Relaxed point defects in Cs2ZnZrSe4 (Fddd)

Each is one defect in a periodic cell, named by the atoms that it adds and removes. Nearby atoms may have rearranged, and its site needn't be the most stable one. Unless it was free, the lattice is the bulk crystal's, which may come from another functional.

Se in place of one Zr atom (Cs12Se25Zn6Zr5, charge +2), loosely relaxed in r2SCAN+rVV10:
48
Lattice="-9.1258 7.1872 0 -9.1258 -7.1872 0 0 7.1872 12.8307" pbc="T T T"
Cs -9.926 -1.805 1.288
Cs -6.863 5.373 1.289
Cs -3.818 -1.814 1.362
Se -6.922 -3.967 1.81
Se -12.931 0.364 1.812
Se -6.947 0.549 1.814
Se -9.849 2.968 1.773
Se -3.856 3.204 1.806
Se -9.865 7.528 1.816
Zn -17.518 1.78 3.206
Zr -14.52 1.788 3.199
Zn -11.57 1.796 3.208
Se -8.401 1.777 3.212
Zn -5.221 1.777 3.201
Zr -2.269 1.781 3.198
Se -9.871 -3.962 4.582
Se -3.846 0.349 4.588
Se -6.933 2.986 4.608
Se -12.946 3.228 4.587
Se -6.91 7.528 4.587
Se -9.865 0.619 4.665
Cs -3.814 5.384 5.015
Cs -6.872 -1.793 5.112
Cs -9.915 5.362 5.109
Cs -14.451 1.798 7.771
Cs -11.391 8.968 7.763
Cs -8.344 1.798 7.941
Se -11.35 -0.396 8.177
Se -11.434 3.959 8.23
Se -5.351 3.998 8.177
Se -14.402 6.806 8.223
Se -8.319 6.795 8.212
Se -8.39 11.16 8.217
Zr -15.953 5.386 9.616
Zn -12.917 5.388 9.62
Zr -9.88 5.385 9.615
Zn -6.844 5.387 9.616
Zr -3.788 5.387 9.602
Zn -0.735 5.391 9.612
Se -8.389 -0.388 11.015
Se -14.403 3.966 11.01
Se -8.317 3.974 11.015
Se -11.427 6.814 11.005
Se -5.341 6.776 11.039
Se -11.357 11.169 11.029
Cs -8.344 8.971 11.301
Cs -11.393 1.798 11.46
Cs -14.448 8.971 11.452

Se in place of one Zr atom (Cs12Se25Zn6Zr5, charge -2), relaxed in r2SCAN+rVV10:
48
Lattice="-9.1258 7.1872 0 -9.1258 -7.1872 0 0 7.1872 12.8307" pbc="T T T"
Cs -9.951 -1.791 1.426
Cs -3.845 -1.706 1.362
Se -10.318 3.428 1.621
Cs -6.943 4.988 1.643
Se -13.028 0.34 1.809
Se -3.765 3.095 1.812
Se -9.774 7.554 1.818
Se -6.898 -3.926 1.861
Se -6.549 0.276 1.923
Se -8.679 1.355 2.452
Zn -11.474 1.903 3.082
Zr -2.233 1.732 3.236
Zn -17.494 1.819 3.241
Zr -14.51 1.776 3.235
Zn -5.371 1.805 3.451
Se -9.927 0.484 4.429
Se -9.852 -3.95 4.617
Se -6.928 7.561 4.648
Se -3.669 0.253 4.654
Se -12.981 3.167 4.661
Se -6.521 3.3 4.824
Cs -9.729 5.002 4.886
Cs -6.882 -1.608 4.986
Cs -3.761 5.424 5.007
Cs -8.283 1.829 7.526
Cs -11.444 8.996 7.716
Cs -14.49 1.803 7.752
Se -11.36 -0.332 8.15
Se -14.409 6.792 8.245
Se -8.394 11.173 8.212
Se -11.421 3.928 8.263
Se -5.363 4.002 8.307
Se -8.35 6.821 8.255
Zr -15.975 5.385 9.632
Zn -12.934 5.351 9.625
Zr -9.888 5.389 9.634
Zn -0.762 5.44 9.559
Zr -3.799 5.471 9.594
Zn -6.837 5.441 9.675
Se -11.38 11.216 10.945
Se -8.396 -0.366 10.996
Se -14.435 3.94 11.015
Se -11.464 6.802 11.007
Se -5.337 6.905 11.001
Se -8.329 4.017 11.063
Cs -11.36 1.789 11.524
Cs -14.459 9.006 11.542
Cs -8.462 8.983 11.641

Se in place of one Zr atom (Cs12Se25Zn6Zr5, charge -4), loosely relaxed in r2SCAN+rVV10:
48
Lattice="-9.1258 7.1872 0 -9.1258 -7.1872 0 0 7.1872 12.8307" pbc="T T T"
Cs -3.914 -1.673 1.289
Cs -9.821 -1.681 1.358
Se -7.07 -4.2 1.526
Se -3.591 3.308 1.567
Se -10.124 3.524 1.597
Cs -6.867 5.157 1.555
Se -12.882 0.46 1.767
Se -9.995 7.457 1.901
Se -6.832 0.092 1.976
Zn -11.293 2.098 3.018
Zr -14.539 1.855 3.062
Zn -17.593 1.724 3.15
Zr -2.432 1.833 3.178
Zn -6.301 1.691 3.602
Se -8.947 0.48 3.948
Se -13.321 3.619 4.298
Se -9.884 -3.984 4.553
Se -6.891 7.646 4.576
Se -4.01 0.586 4.673
Se -6.607 3.703 4.689
Cs -9.923 5.071 4.805
Cs -3.578 5.468 4.85
Cs -6.963 -1.891 5.202
Se -10.938 1.355 5.284
Cs -8.108 1.857 7.277
Cs -14.094 1.76 7.492
Cs -11.344 8.956 7.641
Se -11.3 4.024 8.178
Se -5.199 4.043 8.176
Se -8.195 6.878 8.171
Se -11.069 -0.445 8.29
Se -14.364 6.772 8.302
Se -8.258 10.971 8.36
Zr -9.735 5.447 9.543
Zn -6.688 5.471 9.543
Zn -12.79 5.372 9.624
Zr -3.641 5.412 9.592
Zn -0.626 5.235 9.728
Zr -15.841 5.259 9.688
Se -8.181 4.014 10.906
Se -5.203 6.909 10.915
Se -14.208 3.845 10.961
Se -11.297 6.85 10.951
Se -11.367 11.032 10.963
Se -17.375 6.589 11.178
Cs -14.348 8.938 11.442
Cs -11.115 1.767 11.52
Cs -8.281 8.971 12.001

Se in place of one Zr atom (Cs12Se25Zn6Zr5, charge -1, atomic moments summing to 0.6 μB), relaxed in r2SCAN+rVV10:
48
Lattice="-9.1258 7.1872 0 -9.1258 -7.1872 0 0 7.1872 12.8307" pbc="T T T"
Cs -3.808 -1.77 1.362
Cs -9.878 -1.711 1.431
Cs -6.894 5.177 1.492
Se -10.138 3.359 1.746
Se -6.901 -3.955 1.831
Se -6.62 0.257 1.846
Se -12.977 0.37 1.817
Se -3.778 3.142 1.814
Se -9.806 7.535 1.824
Se -8.577 1.49 2.806
Zn -11.487 1.889 3.146
Zn -17.493 1.799 3.222
Zr -14.503 1.789 3.226
Zr -2.233 1.758 3.223
Zn -5.307 1.759 3.308
Se -9.839 -3.95 4.599
Se -9.995 0.457 4.566
Se -6.75 3.144 4.609
Se -12.987 3.22 4.633
Se -6.911 7.55 4.626
Se -3.72 0.328 4.652
Cs -6.869 -1.643 5.024
Cs -9.8 5.144 4.966
Cs -3.861 5.339 4.986
Cs -8.329 1.816 7.619
Cs -11.399 8.984 7.749
Cs -14.478 1.809 7.753
Se -11.367 -0.369 8.148
Se -5.366 3.99 8.226
Se -8.355 6.814 8.23
Se -8.384 11.163 8.222
Se -11.434 3.944 8.258
Se -14.41 6.811 8.254
Zr -15.973 5.391 9.636
Zn -12.928 5.373 9.636
Zr -9.887 5.387 9.632
Zn -6.845 5.417 9.625
Zr -3.801 5.429 9.575
Zn -0.759 5.419 9.572
Se -8.409 -0.374 11.007
Se -14.427 3.963 11.03
Se -8.319 3.997 11.033
Se -11.443 6.802 11.028
Se -5.341 6.855 10.98
Se -11.383 11.196 10.966
Cs -11.378 1.792 11.506
Cs -14.46 8.993 11.507
Cs -8.404 8.981 11.616

Se in place of one Zr atom (Cs12Se25Zn6Zr5, charge -3, atomic moments summing to 0.6 μB), loosely relaxed in r2SCAN+rVV10:
48
Lattice="-9.1258 7.1872 0 -9.1258 -7.1872 0 0 7.1872 12.8307" pbc="T T T"
Cs -9.934 -1.758 1.316
Cs -4.023 -1.623 1.367
Se -10.22 3.543 1.497
Se -7.042 -4.063 1.625
Cs -6.984 5.114 1.552
Se -3.846 3.069 1.71
Se -12.97 0.394 1.764
Se -9.947 7.502 1.86
Se -6.938 0.381 2.075
Zn -11.46 2.157 2.871
Zr -14.579 1.815 3.086
Zn -17.6 1.8 3.159
Zr -2.383 1.755 3.232
Zn -5.612 1.918 3.401
Se -8.821 0.201 3.958
Se -13.218 3.448 4.376
Se -9.924 -3.933 4.549
Se -6.959 7.653 4.589
Se -3.884 0.398 4.694
Se -6.523 3.64 4.691
Cs -9.827 5.026 4.784
Cs -3.603 5.547 4.932
Se -10.684 1.358 5.019
Cs -6.795 -1.988 5.267
Cs -8.014 1.811 7.266
Cs -14.261 1.759 7.612
Cs -11.332 8.977 7.691
Se -11.143 -0.36 8.25
Se -11.323 3.944 8.19
Se -5.207 4.049 8.2
Se -8.23 6.829 8.16
Se -14.341 6.766 8.303
Se -8.271 11.037 8.356
Zr -9.756 5.391 9.537
Zn -12.8 5.33 9.614
Zn -6.713 5.458 9.566
Zr -3.669 5.458 9.59
Zr -15.85 5.309 9.709
Zn -0.642 5.348 9.673
Se -8.197 4.001 10.937
Se -11.309 6.809 10.944
Se -11.342 11.124 10.94
Se -14.246 3.884 11.016
Se -5.252 6.911 10.952
Se -17.389 6.689 11.137
Cs -11.188 1.764 11.514
Cs -14.339 8.989 11.457
Cs -8.358 8.999 11.876

Cs in place of one Se atom (Cs13Se23Zn6Zr6, charge +1), relaxed in r2SCAN+rVV10:
48
Lattice="-9.1258 7.1872 0 -9.1258 -7.1872 0 0 7.1872 12.8307" pbc="T T T"
Cs -9.996 -1.67 1.33
Cs -3.711 -1.737 1.295
Cs -6.809 5.428 1.459
Se -3.858 3.224 1.704
Se -6.846 0.446 1.784
Se -9.931 3.273 1.827
Se -6.879 -3.834 1.854
Se -12.96 0.459 1.898
Se -9.812 7.629 1.882
Zn -5.343 1.864 3.143
Zn -17.512 1.947 3.214
Zn -11.426 1.878 3.241
Zr -8.388 1.855 3.217
Zr -2.306 1.878 3.154
Zr -14.467 1.939 3.268
Se -9.951 -3.73 4.465
Se -3.835 0.426 4.521
Se -9.946 0.452 4.623
Se -6.802 3.236 4.612
Se -12.887 3.369 4.603
Cs -6.778 -1.575 4.738
Se -6.92 7.794 4.737
Cs -3.875 5.428 5.032
Cs -9.832 5.445 5.061
Cs -8.18 10.162 7.289
Cs -13.854 1.562 7.747
Cs -8.341 1.778 7.834
Cs -12.018 8.667 7.814
Se -14.71 6.369 8.01
Se -11.11 -0.696 8.193
Se -11.351 3.96 8.169
Se -5.408 4.015 8.211
Se -8.363 6.895 8.322
Zn -13.057 5.144 9.507
Zr -3.69 5.266 9.594
Zn -0.485 5.163 9.707
Zr -9.95 5.442 9.66
Zn -6.812 5.451 9.677
Zr -16.043 5.54 9.986
Se -14.566 3.672 10.858
Se -11.287 10.945 10.91
Se -11.717 6.683 10.968
Se -5.182 6.771 10.992
Se -8.363 4.124 11.099
Se -8.206 -0.071 11.347
Cs -11.313 1.785 11.485
Cs -8.4 8.834 11.609
Cs -14.442 9.205 11.64

Cs in place of one Se atom (Cs13Se23Zn6Zr6, charge +3), relaxed in r2SCAN+rVV10:
48
Lattice="-9.1258 7.1872 0 -9.1258 -7.1872 0 0 7.1872 12.8307" pbc="T T T"
Cs -3.805 -1.724 1.344
Cs -10.02 -1.672 1.369
Cs -6.822 5.402 1.574
Se -3.893 3.201 1.707
Se -6.928 -3.842 1.784
Se -6.891 0.433 1.818
Se -0.711 0.45 1.801
Se -9.95 3.274 1.843
Se -12.977 0.492 1.864
Zr -2.338 1.839 3.14
Zn -17.541 1.945 3.149
Zn -5.382 1.852 3.161
Zr -14.504 1.963 3.225
Zn -11.469 1.906 3.255
Zr -8.433 1.852 3.256
Se -9.983 -3.793 4.495
Se -3.866 0.398 4.519
Se -6.82 3.226 4.639
Se -12.957 3.406 4.586
Cs -6.831 -1.563 4.675
Se -10.017 0.49 4.689
Se -6.955 7.825 4.722
Cs -3.898 5.422 4.929
Cs -9.857 5.447 5.008
Cs -8.132 10.139 7.168
Cs -13.715 1.469 7.571
Cs -11.91 8.696 7.704
Cs -8.262 1.875 7.769
Se -14.669 6.357 8.075
Se -11.315 3.943 8.174
Se -5.34 4.024 8.196
Se -10.925 -0.669 8.315
Se -8.313 6.934 8.297
Zn -12.944 5.158 9.516
Zr -3.676 5.266 9.588
Zr -9.893 5.457 9.623
Zn -6.769 5.492 9.638
Zr -16.047 5.19 9.724
Zn -0.885 5.663 10.345
Se -14.502 3.688 10.881
Se -11.677 6.71 10.936
Se -5.117 6.837 10.916
Se -8.289 4.151 11.058
Se -11.278 11 11.084
Se -17.25 6.759 11.253
Cs -11.256 1.918 11.547
Cs -14.482 9.103 11.626
Cs -8.422 8.704 11.737

Cs in place of one Se atom (Cs13Se23Zn6Zr6, charge -1), relaxed in r2SCAN+rVV10:
48
Lattice="-9.1258 7.1872 0 -9.1258 -7.1872 0 0 7.1872 12.8307" pbc="T T T"
Cs -3.721 -1.69 1.292
Cs -9.934 -1.607 1.298
Cs -6.817 5.445 1.307
Se -3.847 3.241 1.71
Se -6.82 -3.821 1.82
Se -6.82 0.487 1.806
Se -9.922 3.301 1.838
Se -12.929 0.439 1.942
Se -9.771 7.67 1.882
Zr -8.372 1.894 3.245
Zn -5.311 1.89 3.171
Zr -2.251 1.93 3.164
Zn -17.465 2.005 3.202
Zn -11.399 1.891 3.256
Zr -14.429 1.963 3.286
Se -9.884 -3.578 4.344
Se -3.795 0.502 4.571
Se -6.772 3.282 4.624
Se -12.833 3.4 4.615
Se -9.926 0.48 4.653
Cs -6.711 -1.569 4.809
Se -6.926 7.86 4.772
Cs -3.882 5.441 5.081
Cs -9.805 5.489 5.105
Cs -8.38 10.165 7.285
Cs -13.867 1.617 7.763
Cs -8.404 1.752 7.895
Cs -11.998 8.7 7.912
Se -14.64 6.479 8.064
Se -11.129 -0.852 8.205
Se -11.369 4.029 8.202
Se -5.467 3.992 8.259
Se -8.341 6.908 8.329
Zn -13.056 5.246 9.594
Zr -3.758 5.26 9.65
Zr -9.904 5.449 9.705
Zn -6.829 5.473 9.724
Zr -16.085 5.481 9.9
Zn -9.646 12.174 9.896
Se -14.54 3.645 10.808
Se -11.643 6.721 11.041
Se -5.214 6.857 10.987
Se -8.325 4.102 11.145
Se -11.489 10.923 11.072
Se -8.38 -0.093 11.22
Cs -11.334 1.844 11.475
Cs -8.422 8.906 11.598
Cs -14.537 9.004 11.605

Cs in place of one Se atom (Cs13Se23Zn6Zr6, charge +2, atomic moments summing to 0.5 μB), loosely relaxed in r2SCAN+rVV10:
48
Lattice="-9.1258 7.1872 0 -9.1258 -7.1872 0 0 7.1872 12.8307" pbc="T T T"
Cs -9.989 -1.67 1.347
Cs -3.736 -1.73 1.324
Cs -6.826 5.431 1.521
Se -3.868 3.243 1.716
Se -6.884 -3.846 1.83
Se -6.846 0.443 1.797
Se -9.928 3.273 1.818
Se -12.964 0.461 1.891
Se -9.81 7.647 1.851
Zn -5.348 1.871 3.149
Zr -2.311 1.876 3.142
Zn -11.43 1.888 3.233
Zr -8.394 1.856 3.22
Zn -17.514 1.952 3.207
Zr -14.471 1.942 3.261
Se -9.962 -3.735 4.465
Se -3.839 0.419 4.507
Se -9.958 0.465 4.632
Se -6.807 3.247 4.61
Se -12.894 3.383 4.587
Cs -6.789 -1.597 4.723
Se -6.93 7.815 4.746
Cs -3.878 5.43 4.982
Cs -9.842 5.452 5.031
Cs -8.266 10.181 7.327
Cs -13.84 1.562 7.684
Cs -8.316 1.823 7.763
Cs -11.981 8.65 7.763
Se -14.664 6.341 8.003
Se -11.065 -0.668 8.204
Se -11.316 3.942 8.165
Se -5.377 3.988 8.205
Se -8.33 6.879 8.307
Zn -12.983 5.127 9.506
Zr -3.689 5.25 9.573
Zr -9.914 5.431 9.651
Zn -6.797 5.439 9.665
Zr -15.953 5.457 9.933
Zn -0.729 5.489 10.032
Se -14.519 3.655 10.873
Se -11.692 6.682 10.952
Se -5.151 6.766 10.958
Se -11.259 10.956 10.96
Se -8.329 4.107 11.09
Se -8.338 -0.253 11.273
Cs -11.337 1.863 11.526
Cs -8.38 8.767 11.644
Cs -14.471 9.141 11.642

Zn in place of one Se atom (Cs12Se23Zn7Zr6, charge +2), relaxed in r2SCAN+rVV10:
48
Lattice="-9.1258 7.1872 0 -9.1258 -7.1872 0 0 7.1872 12.8307" pbc="T T T"
Cs -6.722 5.416 1.34
Cs -9.768 -1.692 1.362
Cs -3.613 -1.694 1.363
Se -12.796 0.502 1.753
Se -6.581 0.585 1.762
Se -9.781 3.316 1.817
Se -6.801 -3.831 1.924
Se -3.618 3.425 2.021
Se -0.622 0.703 2.062
Zr -14.311 1.885 3.209
Zn -11.276 1.864 3.17
Zr -8.227 1.883 3.191
Zn -5.185 1.958 3.266
Zn -17.304 1.991 3.45
Zr -2.128 2.064 3.525
Se -9.783 0.384 4.508
Se -12.741 3.269 4.601
Se -6.723 7.625 4.625
Se -3.705 0.514 4.674
Se -6.738 3.28 4.664
Cs -6.549 -1.602 4.778
Cs -3.856 5.515 4.982
Se -9.653 -3.785 5.126
Cs -9.759 5.455 5.088
Zn -9.197 -2.748 7.41
Cs -14.308 1.604 7.655
Cs -8.491 1.773 7.718
Cs -11.687 8.716 7.946
Se -11.27 -0.879 7.952
Se -14.603 6.629 8.128
Se -5.52 3.828 8.249
Se -11.467 3.854 8.187
Se -8.458 6.848 8.342
Zr -16.174 5.226 9.412
Zn -13.078 5.148 9.512
Zr -3.874 5.188 9.523
Zr -10.009 5.319 9.649
Zn -6.931 5.371 9.635
Zn -0.911 5.272 9.788
Se -14.717 3.672 10.702
Se -5.272 6.758 10.887
Se -11.732 6.548 11.041
Se -17.554 6.62 10.97
Se -11.456 10.95 10.977
Se -8.411 3.97 11.059
Cs -8.481 8.749 11.609
Cs -14.632 8.944 11.557
Cs -11.517 1.897 11.692

Zn in place of one Se atom (Cs12Se23Zn7Zr6, charge -2), relaxed in r2SCAN+rVV10:
48
Lattice="-9.1258 7.1872 0 -9.1258 -7.1872 0 0 7.1872 12.8307" pbc="T T T"
Cs -6.69 5.403 1.136
Cs -9.739 -1.718 1.332
Cs -3.645 -1.72 1.338
Se -12.782 0.466 1.761
Se -6.607 0.569 1.767
Se -9.789 3.325 1.805
Se -6.788 -3.877 1.941
Se -3.623 3.411 1.977
Se -9.696 7.739 1.966
Zr -14.312 1.835 3.218
Zn -11.263 1.846 3.158
Zr -8.229 1.887 3.183
Zn -5.166 1.948 3.242
Zn -17.335 1.904 3.432
Zr -2.094 1.955 3.401
Se -9.779 0.375 4.503
Se -12.731 3.232 4.594
Se -6.729 3.282 4.646
Se -6.694 7.543 4.606
Se -3.709 0.495 4.661
Se -9.659 -3.958 4.992
Cs -6.524 -1.592 4.974
Cs -9.754 5.448 5.128
Cs -3.691 5.464 5.143
Zn -17.518 3.979 7.465
Cs -8.518 1.567 7.807
Cs -14.502 1.708 7.78
Cs -11.628 8.905 7.947
Se -11.538 3.939 8.186
Se -5.555 3.963 8.233
Se -11.584 -0.432 8.287
Se -14.525 6.806 8.252
Se -8.498 6.845 8.33
Zn -0.773 5.105 9.315
Zr -16.281 5.233 9.386
Zn -13.151 5.296 9.604
Zr -10.044 5.32 9.646
Zr -3.985 5.337 9.676
Zn -7.015 5.357 9.668
Se -14.621 3.751 10.806
Se -8.455 -0.458 11.041
Se -8.495 3.891 11.043
Se -11.569 11.069 11.002
Se -11.621 6.66 11.081
Se -5.538 6.725 11.119
Cs -14.643 8.893 11.413
Cs -8.549 9.057 11.385
Cs -11.488 1.691 11.485

Zn in place of one Se atom (Cs12Se23Zn7Zr6, charge +1, atomic moments summing to 0.5 μB), relaxed in r2SCAN+rVV10:
48
Lattice="-9.1258 7.1872 0 -9.1258 -7.1872 0 0 7.1872 12.8307" pbc="T T T"
Cs -3.633 -1.706 1.341
Cs -6.732 5.42 1.266
Cs -9.772 -1.701 1.364
Se -12.802 0.5 1.754
Se -6.599 0.565 1.767
Se -9.782 3.32 1.824
Se -6.8 -3.825 1.935
Se -0.601 0.66 2.024
Se -3.635 3.412 1.998
Zr -14.318 1.882 3.208
Zn -11.279 1.86 3.168
Zr -8.231 1.877 3.191
Zn -5.186 1.941 3.263
Zn -17.32 1.981 3.444
Zr -2.126 2.023 3.468
Se -9.788 0.382 4.507
Se -12.742 3.265 4.598
Se -6.719 7.613 4.617
Se -3.699 0.491 4.653
Se -6.739 3.275 4.656
Cs -6.53 -1.597 4.861
Cs -3.828 5.492 5.017
Se -9.676 -3.843 5.063
Cs -9.754 5.453 5.097
Zn -8.966 -2.764 7.395
Cs -14.327 1.625 7.677
Cs -8.501 1.745 7.747
Cs -11.664 8.793 7.94
Se -11.242 -0.913 8.027
Se -11.49 3.897 8.193
Se -5.521 3.881 8.246
Se -14.588 6.751 8.201
Se -8.469 6.861 8.34
Zr -16.233 5.25 9.396
Zn -13.116 5.23 9.517
Zr -3.865 5.215 9.565
Zn -6.932 5.392 9.64
Zr -10.016 5.333 9.655
Zn -0.814 5.038 9.785
Se -14.72 3.711 10.694
Se -5.301 6.793 10.905
Se -8.491 -0.515 10.978
Se -11.549 10.923 11.044
Se -8.418 3.977 11.058
Se -11.696 6.57 11.07
Cs -14.661 8.895 11.504
Cs -11.502 1.856 11.622
Cs -8.492 8.815 11.572

Zn in place of one Se atom (Cs12Se23Zn7Zr6, charge -1, atomic moments summing to 0.4 μB), relaxed in r2SCAN+rVV10:
48
Lattice="-9.1258 7.1872 0 -9.1258 -7.1872 0 0 7.1872 12.8307" pbc="T T T"
Cs -6.694 5.417 1.151
Cs -9.735 -1.72 1.329
Cs -3.631 -1.747 1.317
Se -12.78 0.474 1.761
Se -6.601 0.568 1.761
Se -9.773 3.32 1.826
Se -6.782 -3.873 1.938
Se -3.608 3.398 1.973
Se -9.706 7.747 1.969
Zr -14.306 1.842 3.221
Zn -11.262 1.845 3.164
Zr -8.211 1.88 3.19
Zn -5.157 1.935 3.244
Zn -17.326 1.901 3.421
Zr -2.098 1.954 3.396
Se -9.765 0.375 4.498
Se -3.688 0.47 4.637
Se -12.729 3.23 4.605
Se -6.707 3.27 4.648
Se -6.692 7.549 4.605
Se -9.663 -3.947 4.977
Cs -6.53 -1.607 4.963
Cs -9.748 5.44 5.122
Cs -3.716 5.47 5.136
Zn -17.516 3.904 7.498
Cs -8.525 1.64 7.827
Cs -14.467 1.701 7.777
Cs -11.67 8.884 7.938
Se -11.544 3.955 8.187
Se -5.557 3.982 8.225
Se -14.561 6.798 8.239
Se -11.545 -0.457 8.262
Se -8.51 6.854 8.331
Zn -0.788 5.109 9.38
Zr -16.287 5.246 9.412
Zn -13.161 5.295 9.59
Zr -10.061 5.346 9.652
Zr -3.974 5.341 9.657
Zn -7.011 5.375 9.667
Se -14.645 3.768 10.813
Se -8.477 -0.449 11.044
Se -8.5 3.914 11.026
Se -11.56 11.045 10.962
Se -11.655 6.653 11.086
Se -5.511 6.737 11.098
Cs -14.653 8.907 11.421
Cs -8.535 9.022 11.429
Cs -11.498 1.715 11.486

Zn in place of one Cs atom (Cs11Se24Zn7Zr6, charge +1), relaxed in r2SCAN+rVV10:
48
Lattice="-9.1258 7.1872 0 -9.1258 -7.1872 0 0 7.1872 12.8307" pbc="T T T"
Cs -9.835 -1.834 1.32
Cs -6.819 5.291 1.278
Cs -3.685 -1.723 1.386
Se -12.784 0.658 1.456
Se -9.833 2.986 1.503
Se -6.836 -3.841 1.83
Se -9.798 7.577 1.809
Se -6.653 0.205 1.912
Se -3.78 3.236 1.873
Zr -8.279 1.645 3.094
Zr -14.367 1.9 3.077
Zn -17.409 1.8 3.16
Zn -11.325 1.818 3.191
Zn -5.25 1.774 3.243
Zr -2.2 1.814 3.24
Se -6.685 7.53 4.405
Se -9.913 0.312 4.497
Se -12.786 3.239 4.529
Se -6.887 3.184 4.502
Se -9.728 -3.991 4.614
Se -3.745 0.427 4.678
Cs -3.79 5.306 5.134
Cs -9.79 5.456 5.058
Cs -6.736 -1.786 5.169
Cs -8.494 1.826 7.743
Cs -11.3 9.037 7.777
Cs -14.437 1.811 7.893
Se -8.224 6.798 8.12
Se -8.341 11.175 8.245
Se -11.38 -0.52 8.313
Se -5.373 3.922 8.251
Se -11.454 4.277 8.256
Se -14.488 6.966 8.331
Zn -6.829 5.405 9.614
Zr -9.818 5.61 9.629
Zr -3.838 5.282 9.696
Zn -0.72 5.284 9.675
Zr -15.969 5.41 9.69
Zn -12.965 5.597 9.679
Se -8.408 4.039 10.975
Se -8.473 -0.432 11.082
Se -14.299 4.099 11.057
Se -5.343 6.745 11.055
Se -11.323 7.1 11.074
Se -11.423 11.009 11.125
Cs -14.795 9.058 11.397
Cs -11.431 1.834 11.466
Zn -11.193 9.004 12.646

Zn in place of one Zr atom (Cs12Se24Zn7Zr5, charge -2), loosely relaxed in r2SCAN+rVV10:
48
Lattice="-9.1258 7.1872 0 -9.1258 -7.1872 0 0 7.1872 12.8307" pbc="T T T"
Cs -3.789 -1.799 1.421
Cs -9.808 -1.557 1.493
Cs -6.904 5.144 1.497
Se -6.892 -3.958 1.809
Se -12.971 0.377 1.794
Se -6.784 0.417 1.825
Se -9.929 3.173 1.826
Se -3.743 3.217 1.799
Se -9.816 7.556 1.804
Zn -17.481 1.798 3.207
Zr -14.473 1.796 3.207
Zn -11.351 1.79 3.203
Zn -8.355 1.794 3.208
Zn -5.36 1.793 3.209
Zr -2.238 1.796 3.206
Se -9.82 -3.961 4.608
Se -9.926 0.412 4.585
Se -3.741 0.372 4.613
Se -12.967 3.212 4.617
Se -6.785 3.171 4.59
Se -6.895 7.553 4.607
Cs -6.903 -1.553 4.912
Cs -9.808 5.144 4.915
Cs -3.796 5.388 4.992
Cs -8.368 1.796 7.525
Cs -14.469 1.807 7.732
Cs -11.388 8.974 7.73
Se -11.379 -0.37 8.238
Se -11.438 3.964 8.24
Se -5.353 3.964 8.238
Se -14.42 6.82 8.241
Se -8.333 6.801 8.225
Se -8.397 11.169 8.223
Zr -15.977 5.391 9.622
Zn -12.929 5.391 9.622
Zr -9.881 5.391 9.622
Zn -6.839 5.39 9.622
Zr -3.802 5.389 9.621
Zn -0.766 5.39 9.622
Se -8.398 -0.386 11.019
Se -14.42 3.962 11.002
Se -8.334 3.979 11.019
Se -11.438 6.818 11.003
Se -5.351 6.815 11.007
Se -11.379 11.149 11.004
Cs -11.389 1.806 11.512
Cs -14.47 8.974 11.514
Cs -8.366 8.982 11.714

Zr in place of one Zn atom (Cs12Se24Zn5Zr7, charge +2), relaxed in r2SCAN+rVV10:
48
Lattice="-9.1258 7.1872 0 -9.1258 -7.1872 0 0 7.1872 12.8307" pbc="T T T"
Cs -3.798 -1.803 1.227
Cs -9.875 -1.712 1.24
Cs -6.84 5.299 1.24
Se -6.779 -3.994 1.813
Se -6.825 0.347 1.815
Se -12.785 0.361 1.796
Se -0.813 0.383 1.811
Se -9.893 3.239 1.815
Se -3.934 3.22 1.792
Zr -17.485 1.788 3.201
Zr -14.2 1.789 3.206
Zn -11.287 1.794 3.206
Zr -8.359 1.793 3.207
Zn -5.432 1.791 3.208
Zr -2.517 1.792 3.199
Se -9.894 0.35 4.6
Se -3.926 0.361 4.612
Se -12.789 3.224 4.614
Se -6.824 3.236 4.6
Se -0.812 3.202 4.584
Se -6.782 7.569 4.592
Cs -6.838 -1.712 5.168
Cs -9.875 5.295 5.169
Cs -3.794 5.383 5.185
Cs -8.366 1.795 7.805
Cs -14.437 1.811 7.887
Cs -11.417 8.968 7.883
Se -11.375 -0.377 8.227
Se -11.438 3.97 8.233
Se -5.356 3.97 8.227
Se -14.418 6.813 8.235
Se -8.326 6.796 8.205
Se -8.404 11.174 8.2
Zr -15.979 5.39 9.619
Zn -12.929 5.391 9.622
Zr -9.878 5.39 9.621
Zn -6.839 5.39 9.622
Zr -3.802 5.389 9.622
Zn -0.766 5.389 9.621
Se -8.403 -0.394 11.038
Se -14.42 3.967 11.005
Se -8.327 3.983 11.037
Se -11.437 6.811 11.008
Se -5.354 6.809 11.017
Se -11.374 11.154 11.014
Cs -11.419 1.811 11.352
Cs -14.437 8.966 11.354
Cs -8.365 8.983 11.438

Zr in place of one Zn atom (Cs12Se24Zn5Zr7, charge +1, atomic moments summing to 0.7 μB), relaxed in r2SCAN+rVV10:
48
Lattice="-9.1258 7.1872 0 -9.1258 -7.1872 0 0 7.1872 12.8307" pbc="T T T"
Cs -3.796 -1.801 1.284
Cs -9.886 -1.726 1.282
Cs -6.83 5.313 1.282
Se -6.795 -3.919 1.776
Se -12.841 0.369 1.804
Se -6.818 0.364 1.808
Se -9.903 3.22 1.811
Se -3.876 3.214 1.8
Se -9.922 7.5 1.775
Zr -17.485 1.791 3.203
Zr -14.318 1.792 3.205
Zn -11.341 1.793 3.208
Zr -8.359 1.792 3.206
Zn -5.378 1.791 3.204
Zr -2.399 1.792 3.201
Se -9.922 -3.915 4.627
Se -9.901 0.366 4.604
Se -3.873 0.369 4.605
Se -12.845 3.216 4.608
Se -6.815 3.218 4.602
Se -6.796 7.5 4.63
Cs -6.829 -1.727 5.127
Cs -9.887 5.312 5.128
Cs -3.795 5.385 5.126
Cs -14.438 1.799 7.828
Cs -8.366 1.795 7.791
Cs -11.416 8.979 7.826
Se -11.375 -0.376 8.231
Se -11.439 3.965 8.236
Se -5.357 3.969 8.231
Se -14.417 6.816 8.238
Se -8.333 6.803 8.218
Se -8.398 11.165 8.215
Zr -15.973 5.389 9.619
Zn -12.928 5.39 9.622
Zr -9.883 5.389 9.62
Zn -6.843 5.39 9.622
Zr -3.802 5.389 9.62
Zn -0.763 5.389 9.621
Se -8.396 -0.387 11.024
Se -14.418 3.961 11.001
Se -8.335 3.975 11.023
Se -11.438 6.814 11.005
Se -5.355 6.809 11.013
Se -11.375 11.153 11.01
Cs -11.417 1.799 11.411
Cs -14.438 8.977 11.412
Cs -8.365 8.982 11.451
